Relaxed surfaces of La3AsSe3 (R3c)

Miller indices refer to the conventional cell with roughly a = 12.9 Å, c = 7.9 Å. A slab's termination, or an adsorbate's site, needn't be the most stable one. Unless it was free, the lattice is the bulk crystal's, which may come from another functional.

A (11-20) slab (4 As, 12 La and 12 Se atoms), relaxed in r2SCAN:
28
Lattice="7.8648 0 0 -2.6216 7.4662 0 0 0 28.6239" pbc="T T F"
Se 5.605 0.128 7.854
Se 1.846 2.604 8.916
La -2.062 7.336 8.882
La 1.898 5.556 9.64
Se -1.227 4.432 9.852
La 4.646 2.086 10.101
As 0.117 7.444 11.109
As 6.698 0.044 11.171
La 0.699 2.354 11.928
Se 3.086 4.274 12.07
La -1.942 5.628 12.597
Se 5.701 2.475 13.357
La 2.019 7.079 13.46
Se 1.751 0.823 14.322
Se 0.44 4.556 14.302
La 3.329 3.346 15.164
Se 4.39 6.208 15.267
La -0.632 1.894 16.027
Se 4.397 0.541 16.554
La -0.612 6.087 16.696
As 1.428 3.711 17.515
As 5.387 3.777 17.453
La 3.335 5.819 18.523
Se 0.083 0.699 18.772
La 3.209 1.822 18.984
La -0.752 3.603 19.742
Se 0.535 6.337 19.708
Se 4.295 3.861 20.77

A (11-20) slab (4 As, 12 La and 12 Se atoms), relaxed in r2SCAN with the first 11 atoms held:
28
Lattice="7.8648 0 0 -2.6216 7.4662 0 0 0 27.8207" pbc="T T F"
La -0.655 3.298 11.729
Se 0.4 6.165 11.679
Se 5.643 0.78 12.581
Se 4.332 4.514 12.633
Se 1.711 2.432 13.535
La -1.965 7.031 13.485
La 1.967 5.644 14.286
Se -0.911 4.254 14.886
La 4.589 2.257 15.039
As 2.729 0 15.84
As 6.661 0 15.84
La 7.023 2.093 8.095
Se 4.532 0.403 8.338
La -0.381 6.006 8.862
As 1.417 3.756 9.103
As 5.338 4.005 9.239
Se 0.386 0.529 10.202
La 3.266 6.001 10.311
La 3.277 1.999 10.876
Se 2.955 4.227 16.641
La 0.577 2.224 16.872
La -1.88 5.635 17.626
Se 5.561 2.498 18.085
La 2 7.038 18.182
Se 1.945 0.757 19.144
Se 0.498 4.522 19.059
La 3.129 3.394 19.579
Se 4.162 6.037 19.922

A (02-21) slab (6 As, 18 La and 18 Se atoms), relaxed in r2SCAN with the first 16 atoms held:
42
Lattice="9.1234 0 0 0.0418 9.1233 0 0 0 29.3615" pbc="T T F"
Se 6.225 6.179 12.418
Se 3.015 7.488 12.382
La 0.063 6.899 12.903
As 8.432 0.695 13.308
Se 0.714 3.903 13.354
La 6.885 3.384 13.945
La 2.224 1.104 14.033
Se 5.218 0.656 14.699
Se 3.924 3.872 14.662
La 4.526 6.822 15.183
Se 7.519 6.157 15.634
As 1.61 7.548 15.589
La 8.051 9.107 16.225
La 1.188 4.634 16.313
Se 7.535 2.947 16.943
Se 1.622 1.638 16.98
Se 7.685 3.339 7.931
La 5.025 2.47 8.5
As 4.019 5.175 8.832
Se 5.143 8.577 8.79
La 6.894 5.87 9.408
La 2.391 7.639 9.484
Se 8.567 8.47 10.073
Se 0.708 5.273 10.277
La 8.974 2.358 10.51
Se 2.788 1.557 10.885
As 6.142 2.942 11.176
La 3.445 4.45 11.597
La 5.745 0.012 11.671
La 4.603 2.361 17.268
As 3.897 5.247 17.862
Se 5.177 8.525 17.887
La 2.253 7.87 18.534
La 6.777 5.816 18.772
La 9.037 2.296 19.445
Se 0.702 5.164 19.441
Se 8.4 8.539 19.396
As 6.234 3.077 20.213
Se 2.743 1.352 20.422
La 5.537 0.28 20.63
La 3.566 4.307 20.566
Se 5.02 6.672 21.313

A (01-12) slab (6 As, 18 La and 18 Se atoms), relaxed in r2SCAN with the first 18 atoms held:
42
Lattice="7.9131 0 0 0 12.9319 0 0 0 26.6163" pbc="T T F"
Se 6.185 2.305 11.376
Se 2.229 4.161 11.376
As 0.904 0 11.53
As 4.861 6.466 11.53
La 3.239 1.554 12.682
La 7.196 4.912 12.682
La 5.887 8.821 13.141
La 1.931 10.577 13.141
Se 0.944 7.42 13.216
Se 4.901 11.978 13.216
La 7.304 0.801 14.033
La 3.347 5.665 14.033
Se 5.09 3.207 14.539
Se 1.133 3.259 14.539
Se 3.531 8.771 15.086
Se 7.488 10.627 15.086
As 2.207 0 15.241
As 6.163 6.466 15.241
As 7.456 0.191 7.96
As 3.499 6.275 7.96
La 5.667 7.771 9.038
La 1.71 11.627 9.038
Se 3.473 1.135 9.296
Se 7.43 5.331 9.296
La 0.645 2.389 9.457
La 4.601 4.077 9.457
La 1.988 7.092 10.272
La 5.945 12.306 10.272
Se 7.745 9.59 10.444
Se 3.788 9.808 10.444
La 0.609 8.152 16.385
La 4.566 11.246 16.385
Se 6.011 0.845 16.948
Se 2.055 5.621 16.948
La 3.335 2.64 16.968
La 7.291 3.826 16.968
La 4.54 7.285 17.672
La 0.583 12.113 17.672
Se 6.448 9.512 18.177
Se 2.491 9.886 18.177
Se 1.146 1.929 18.631
Se 5.103 4.537 18.631

A (10-10) slab (6 As, 18 La and 18 Se atoms), relaxed in r2SCAN with the first 18 atoms held:
42
Lattice="7.8648 0 0 0 12.9319 0 0 0 26.8394" pbc="T T F"
Se 5.643 3.207 11.293
Se 1.711 9.725 11.293
Se 0.4 0.954 11.553
Se 4.332 11.978 11.553
As 2.729 6.466 12.074
As 6.661 6.466 12.074
La 0.656 4.111 12.509
La 4.589 8.821 12.509
Se 3.022 2.305 13.375
Se 6.954 10.627 13.375
La 5.899 0.801 13.55
La 1.967 12.131 13.55
La 4.589 4.912 13.896
La 0.656 8.02 13.896
Se 6.954 3.259 15.026
Se 3.022 9.673 15.026
Se 1.711 5.512 15.286
Se 5.643 7.42 15.286
Se 2.842 7.669 8.015
As 5.293 0.095 8.419
As 1.397 12.689 8.436
La 7.396 1.951 8.826
La 3.398 10.621 8.793
Se 1.699 4.138 9.507
Se 5.858 8.754 9.569
La 4.433 5.881 9.855
La 0.716 7.292 9.882
La 3.262 1.469 10.154
La 7.156 11.4 10.208
As 0.226 0.073 15.715
As 4.071 0.089 16.134
La 2.133 2.488 16.245
La 5.928 10.546 16.493
La 7.186 5.528 17.13
La 3.268 7.315 17.137
Se 0.476 8.452 17.232
Se 4.459 4.387 17.339
La 1.88 11.208 17.607
La 6.324 1.453 17.665
Se 0.548 3.376 18.595
Se 4.125 9.547 18.66
Se 7.188 11.9 18.904

A (41-50) slab (10 As, 30 La and 30 Se atoms), relaxed in r2SCAN with the first 31 atoms held:
70
Lattice="7.8648 0 0 -2.6216 19.7538 0 0 0 29.2619" pbc="T T F"
La 1.967 14.308 12.196
Se 0.4 2.955 12.347
Se -0.911 12.797 12.308
Se 4.332 1.082 12.708
La 0.656 6.236 12.689
Se -0.911 18.574 12.878
La 0.656 10.336 13.312
Se 3.022 4.626 13.881
La 4.589 7.284 13.9
Se 3.022 12.173 14.11
La 1.967 17.916 14.243
La 5.899 3.182 14.337
As 0.107 15.521 14.261
As 4.04 15.521 14.261
La 1.967 1.609 14.64
Se 6.954 0.099 14.752
Se 5.643 10.009 14.791
La 5.899 13.291 15.133
Se 1.711 8.137 15.152
Se 6.954 5.875 15.322
La -1.965 17.391 15.756
Se 0.4 11.681 16.325
La 1.967 14.339 16.344
Se 0.4 19.228 16.554
As 0.107 2.822 16.705
As 4.04 2.822 16.705
La 1.967 5.217 16.687
La 3.278 10.237 16.781
La -0.655 8.664 17.084
Se 4.332 7.153 17.196
Se 3.022 17.064 17.235
Se 6.747 6.436 8.087
Se 5.785 10.229 8.918
As 5.33 1.566 9.4
La 7.326 3.691 9.366
La -0.847 12.915 9.376
As 1.406 1.229 9.466
La 0.473 8.627 9.534
Se 1.928 5.698 9.829
La 4.656 7.205 9.851
Se 0.175 15.659 9.908
La 0.788 19.064 10.207
Se 4.347 13.782 10.287
Se 1.557 11.444 10.375
La 3.236 3.156 10.832
La 7.175 0.319 11.397
Se 3.131 17.399 11.437
La 4.475 10.901 11.596
Se 5.665 5.058 11.669
As 2.684 8.477 11.83
As 6.623 8.455 11.898
La -2.011 15.861 11.903
La 5.999 0.453 17.541
Se -0.91 15.177 17.611
Se 4.323 12.973 17.707
La 5.895 4.74 18.075
La 2.306 1.773 18.762
Se 0.33 6.488 18.903
La 0.633 17.409 19.029
Se -2.109 18.626 19.047
La -0.669 12.271 19.12
As 5.253 9.88 19.312
As 1.407 10.06 19.309
La 4.603 15.667 19.386
Se 3.359 4.588 19.727
La 3.054 7.649 19.773
Se 1.831 14.542 19.818
Se 4.395 0.127 20.053
La 3.437 11.928 20.38
Se 5.656 13.716 21.251

A (21-31) slab (6 As, 18 La and 18 Se atoms), relaxed in r2SCAN with the first 18 atoms held:
42
Lattice="7.9131 0 0 -0.0481 12.8728 0 0 0 26.6297" pbc="T T F"
Se 0.878 9.667 11.34
Se 4.901 3.205 11.355
As 2.207 5.435 11.547
Se 6.204 7.371 11.569
Se 3.787 0.008 12.104
Se 7.695 12.855 12.149
La 1.931 2.436 12.529
La 5.845 10.419 12.645
As 3.51 8.643 13.411
Se 7.488 4.143 13.463
La 4.542 5.649 13.469
La 0.694 7.196 13.497
La 5.887 1.554 14.048
La 1.996 11.209 13.976
Se 3.531 3.211 15.067
Se 7.506 9.621 15.082
Se 0.944 0.915 15.297
As 4.812 11.851 15.275
Se 4.094 1.401 7.872
As 0.044 11.463 7.943
Se 5.169 6.281 8.445
Se 1.237 6.597 8.408
La 7.201 8.872 8.835
La 3.236 4.014 8.887
La 6.339 0.453 9.438
La 2.25 12.446 9.4
As 0.857 2.349 9.706
Se 4.782 10.476 9.757
La 7.339 4.904 10.154
La 3.278 7.904 10.21
La 4.434 8.991 16.251
La 0.509 3.776 16.351
Se 6.337 6.328 16.358
Se 2.349 6.472 16.4
La 7.115 12.121 17.131
La 3.324 0.684 17.154
As 6.076 2.073 17.404
Se 2.063 10.731 17.503
La 4.364 4.425 17.596
La 0.326 8.345 17.584
Se 2.147 2.951 18.701
Se 6.055 9.815 18.698

A (13-41) slab (16 As, 48 La and 48 Se atoms), relaxed in r2SCAN with the first 50 atoms held:
112
Lattice="15.0853 0 0 5.4167 17.4243 0 0 0 27.196" pbc="T T F"
La 7.188 2.58 11.539
La 11.291 3.671 11.526
La 9.896 11.292 11.539
La 14 12.383 11.526
Se 2.812 6.982 11.601
Se 5.52 15.694 11.601
Se 14.48 4.262 11.768
Se 8.269 8.663 11.756
Se 17.188 12.974 11.768
Se 10.978 17.375 11.756
La 5.855 6.49 11.918
La 8.564 15.202 11.918
Se 2.253 0.963 11.981
Se 9.796 1.001 12.016
Se 4.961 9.675 11.981
Se 12.504 9.713 12.016
As 8.589 5.198 12.153
La 14.708 7.282 12.164
As 11.297 13.91 12.153
La 17.417 15.995 12.164
La 2.438 3.997 12.289
La 5.147 12.709 12.289
Se 13.104 1.328 13
Se 15.812 10.04 13
La 10.605 7.38 13.251
La 13.313 16.092 13.251
As 5.172 3.894 13.598
As 7.88 12.606 13.598
La 4.457 1.062 14.415
La 3.062 8.683 14.428
La 7.166 9.774 14.415
La 5.77 17.396 14.428
Se 11.063 4.373 14.49
Se 13.771 13.085 14.49
Se 16.521 6.054 14.645
Se 19.229 14.767 14.645
Se 7.646 1.653 14.657
Se 10.354 10.365 14.657
La 14.107 3.881 14.807
La 16.815 12.593 14.807
Se 5.67 7.105 14.905
Se 13.213 7.066 14.87
Se 8.378 15.817 14.905
Se 15.921 15.778 14.87
As 1.755 2.589 15.042
As 4.463 11.301 15.042
La 7.874 4.674 15.053
La 10.583 13.386 15.053
La 10.69 1.388 15.178
La 13.398 10.1 15.178
As 7.095 17.314 7.948
Se 6.915 0.622 8.6
Se 9.574 9.36 8.612
Se 5.878 7.235 8.85
La 5.755 14.778 8.827
Se 8.745 15.716 8.81
Se 12.502 2.54 8.928
La 14.043 5.064 8.937
La 3.073 6.034 8.868
Se 15.18 11.235 8.937
Se 4.206 11.961 8.894
La 16.768 13.722 8.916
Se 1.537 3.474 8.986
La 9.954 0.618 9.101
As 15.526 7.631 9.092
La 12.657 9.329 9.106
As 18.152 16.293 9.112
Se 11.832 12.204 9.244
Se 9.133 3.509 9.254
La 3.914 1.273 9.391
La 6.7 9.988 9.439
La 9.078 6.51 9.527
La 11.849 15.224 9.538
La 14.761 1.109 10.207
Se 4.855 4.021 10.17
Se 7.532 12.724 10.187
La 17.356 9.889 10.364
As 11.94 6.549 10.481
As 14.671 15.232 10.454
Se 11.696 16.158 15.74
Se 8.998 7.474 16.088
La 3.782 4.691 16.302
La 6.538 13.547 16.328
As 13.451 1.257 16.497
As 16.094 9.926 16.537
La 11.453 6.118 17.077
La 18.234 15.734 17.346
Se 4.241 1.683 17.41
La 15.535 6.974 17.376
Se 12.375 12.229 17.439
La 13.928 15.038 17.404
Se 6.957 10.312 17.549
Se 9.712 3.626 17.562
Se 3.524 7.847 17.606
La 10.075 10.283 17.585
Se 6.312 16.53 17.594
La 6.395 7.441 17.715
Se 9.137 13.205 17.722
La 7.331 1.406 17.809
La 1.06 2.116 17.79
Se 6.416 4.572 17.77
La 3.709 10.944 17.795
Se 13.759 4.479 17.882
Se 16.368 13.208 17.894
La 9.566 16.167 17.895
As 10.236 0.007 18.045
As 12.703 8.642 18.169
La 11.865 2.219 18.717
Se 2.04 4.757 18.654
La 14.491 10.931 18.709
Se 4.739 13.484 18.653
As 12.099 16.406 19.256

A (13-41) slab (16 As, 48 La and 48 Se atoms), relaxed in r2SCAN with the first 50 atoms held:
112
Lattice="15.0853 0 0 5.4167 17.4243 0 0 0 27.196" pbc="T T F"
La 7.188 2.58 11.539
La 11.291 3.671 11.526
La 9.896 11.292 11.539
La 14 12.383 11.526
Se 2.812 6.982 11.601
Se 5.52 15.694 11.601
Se 14.48 4.262 11.768
Se 8.269 8.663 11.756
Se 17.188 12.974 11.768
Se 10.978 17.375 11.756
La 5.855 6.49 11.918
La 8.564 15.202 11.918
Se 2.253 0.963 11.981
Se 9.796 1.001 12.016
Se 4.961 9.675 11.981
Se 12.504 9.713 12.016
As 8.589 5.198 12.153
La 14.708 7.282 12.164
As 11.297 13.91 12.153
La 17.417 15.995 12.164
La 2.438 3.997 12.289
La 5.147 12.709 12.289
Se 13.104 1.328 13
Se 15.812 10.04 13
La 10.605 7.38 13.251
La 13.313 16.092 13.251
As 5.172 3.894 13.598
As 7.88 12.606 13.598
La 4.457 1.062 14.415
La 3.062 8.683 14.428
La 7.166 9.774 14.415
La 5.77 17.396 14.428
Se 11.063 4.373 14.49
Se 13.771 13.085 14.49
Se 16.521 6.054 14.645
Se 19.229 14.767 14.645
Se 7.646 1.653 14.657
Se 10.354 10.365 14.657
La 14.107 3.881 14.807
La 16.815 12.593 14.807
Se 5.67 7.105 14.905
Se 13.213 7.066 14.87
Se 8.378 15.817 14.905
Se 15.921 15.778 14.87
As 1.755 2.589 15.042
As 4.463 11.301 15.042
La 7.874 4.674 15.053
La 10.583 13.386 15.053
La 10.69 1.388 15.178
La 13.398 10.1 15.178
As 1.192 0.269 7.936
Se 6.991 0.613 8.596
Se 9.581 9.335 8.591
La 5.976 15.065 8.721
Se 12.424 2.639 8.896
La 14.031 5.077 8.929
La 3.092 6.02 8.86
Se 5.917 7.219 8.875
Se 15.182 11.246 8.94
Se 4.188 11.866 8.892
La 16.823 13.74 8.918
Se 9.028 15.547 9.006
La 9.949 0.596 9.096
Se 1.525 3.62 9.085
As 15.516 7.653 9.109
La 12.661 9.356 9.09
As 18.092 16.304 9.161
La 3.704 1.093 9.25
Se 9.112 3.542 9.28
Se 11.84 12.165 9.275
La 6.688 10.019 9.409
La 9.069 6.501 9.518
La 11.869 15.239 9.52
La 14.712 1.174 10.137
Se 4.823 3.979 10.17
Se 7.508 12.692 10.204
La 17.372 9.925 10.344
As 11.935 6.57 10.531
As 14.715 15.215 10.53
Se 11.695 16.157 15.756
Se 9.015 7.47 16.12
La 3.784 4.672 16.286
La 6.543 13.561 16.306
As 13.453 1.262 16.516
As 16.089 9.911 16.551
La 11.461 6.094 17.086
La 18.237 15.735 17.334
Se 4.237 1.681 17.429
La 15.558 6.958 17.376
Se 12.381 12.221 17.448
La 13.932 15.037 17.394
Se 9.722 3.63 17.583
Se 3.511 7.845 17.61
Se 6.964 10.284 17.568
La 10.076 10.289 17.593
Se 6.315 16.523 17.609
La 6.364 7.425 17.71
Se 9.136 13.184 17.727
La 7.323 1.39 17.803
La 1.079 2.102 17.788
Se 6.416 4.566 17.772
La 3.716 10.947 17.795
Se 13.755 4.485 17.899
Se 16.361 13.193 17.918
La 9.559 16.161 17.889
As 10.233 0.001 18.061
As 12.679 8.646 18.17
Se 4.74 13.483 18.639
La 11.862 2.198 18.733
Se 2.045 4.756 18.652
La 14.492 10.922 18.717
As 12.098 16.394 19.254

A (10-14) slab (12 As, 36 La and 36 Se atoms), relaxed in r2SCAN with the first 32 atoms held:
84
Lattice="12.9319 0 0 0 15.1609 0 0 0 28.749" pbc="T T F"
Se 8.771 0.759 12.207
Se 4.161 8.339 12.207
Se 3.207 2.386 12.492
Se 9.725 9.966 12.492
La 0.801 4.564 13.135
La 12.131 12.145 13.135
Se 7.42 6.319 13.183
Se 5.512 13.899 13.183
As 6.466 2.978 13.63
La 10.577 7.215 13.6
As 6.466 10.559 13.63
La 2.355 14.796 13.6
La 11.378 1.001 13.84
La 1.554 8.582 13.84
Se 10.627 4.209 14.143
Se 2.305 11.79 14.143
Se 3.259 5.836 14.429
Se 9.673 13.416 14.429
La 7.267 0.434 15.071
Se 0.954 2.188 15.119
La 5.665 8.014 15.071
Se 11.978 9.769 15.119
La 4.111 3.085 15.537
La 8.821 10.666 15.537
As 0 6.429 15.566
As 0 14.009 15.566
La 8.02 4.451 15.777
La 4.912 12.032 15.777
Se 4.161 0.079 16.08
Se 8.771 7.659 16.08
Se 9.725 1.706 16.365
Se 3.207 9.286 16.365
As 0.001 0.4 8.003
As -0.001 7.981 8.003
La 12.098 5.61 9.347
La 0.834 13.19 9.347
La 10.761 0.311 9.824
La 2.171 7.891 9.824
As 6.419 3.573 9.904
As 6.513 11.153 9.904
La 1.52 1.799 10.015
La 11.412 9.38 10.015
Se 2.142 4.884 10.067
Se 10.79 12.464 10.067
Se 9.593 6.819 10.358
Se 3.339 14.399 10.358
Se 11.757 2.994 10.962
Se 1.174 10.574 10.962
La 5.736 1.151 11.299
La 7.195 8.731 11.299
La 8.677 3.94 11.672
La 4.255 11.521 11.672
As 12.926 7.186 11.761
As 0.006 14.767 11.761
La 4.822 4.965 11.899
La 8.11 12.546 11.899
La 12.103 3.765 16.941
Se 5.507 5.582 16.941
La 0.829 11.345 16.941
Se 7.425 13.163 16.941
La 2.466 6.635 17.481
La 10.466 14.215 17.481
As 6.471 2.227 17.553
As 6.461 9.807 17.553
La 1.709 0.541 17.89
La 11.223 8.121 17.89
Se 2.147 3.727 17.971
Se 10.785 11.307 17.971
Se 9.875 5.136 18.262
Se 3.057 12.716 18.262
Se 12.003 1.335 18.915
Se 0.929 8.915 18.915
La 7.298 6.964 19.079
La 5.634 14.544 19.079
La 8.878 2.391 19.337
La 4.054 9.972 19.337
La 4.782 3.751 19.546
La 8.15 11.331 19.546
Se 4.33 7.034 19.916
Se 8.602 14.614 19.916
Se 3.587 1.1 20.151
Se 9.344 8.681 20.151
Se 7.282 4.388 20.781
Se 5.65 11.968 20.781

A (12-32) slab (8 As, 24 La and 24 Se atoms), relaxed in r2SCAN with the first 22 atoms held:
56
Lattice="9.1234 0 0 4.5199 14.4451 0 0 0 26.4396" pbc="T T F"
La 5.749 9.458 11.058
Se 6.225 0.474 11.228
Se 8.485 7.65 11.251
Se 5.218 12.444 11.429
La 4.526 3.299 11.505
La 2.323 6.814 11.483
Se 7.519 3.514 12.278
La 8.009 13.674 12.554
Se 12.097 9.514 12.858
La 9.145 9.82 13.582
Se 0.714 0.631 13.684
La 6.786 6.167 13.672
As 3.87 5.35 13.827
As 10.692 12.572 13.827
La 1.188 3.669 13.939
Se 3.924 1.861 14.132
Se 6.184 9.13 14.109
Se 9.779 6.655 14.31
La 6.885 1.025 14.364
La 4.484 11.956 14.386
Se 7.478 12.17 15.159
La 3.448 7.886 15.435
Se 9.595 12.258 7.836
As 6.39 9.236 8.033
Se 10.52 6.344 8.133
La 4.427 7.11 8.05
As 8.487 2.54 8.152
La 2.087 3.416 8.186
La 6.058 0.73 8.275
Se 5.091 3.899 8.295
Se 12.991 13.459 8.472
La 9.225 9.232 8.703
La 6.738 12.385 8.719
Se 3.038 9.259 9.457
Se 3.03 0.787 9.614
La 7.94 5.011 9.672
La 9.229 1.085 10.675
La 11.38 11.961 10.687
Se 5.249 6.369 10.772
As 1.614 3.939 10.996
As 8.416 11.153 10.963
Se 7.53 3.772 15.723
La 2.464 0.207 16.643
La 4.497 4.237 16.571
Se 9.653 9.296 16.595
As 13.066 13.997 16.704
As 6.237 6.868 16.76
Se 3.906 10.513 16.91
La 10.397 12.268 16.907
Se 1.568 3.073 17.139
La 9.111 6.157 17.083
La 6.796 9.926 17.102
Se 5.296 1.201 17.357
Se 2.786 6.334 17.839
La 8.046 1.925 17.961
Se 7.877 12.428 18.524
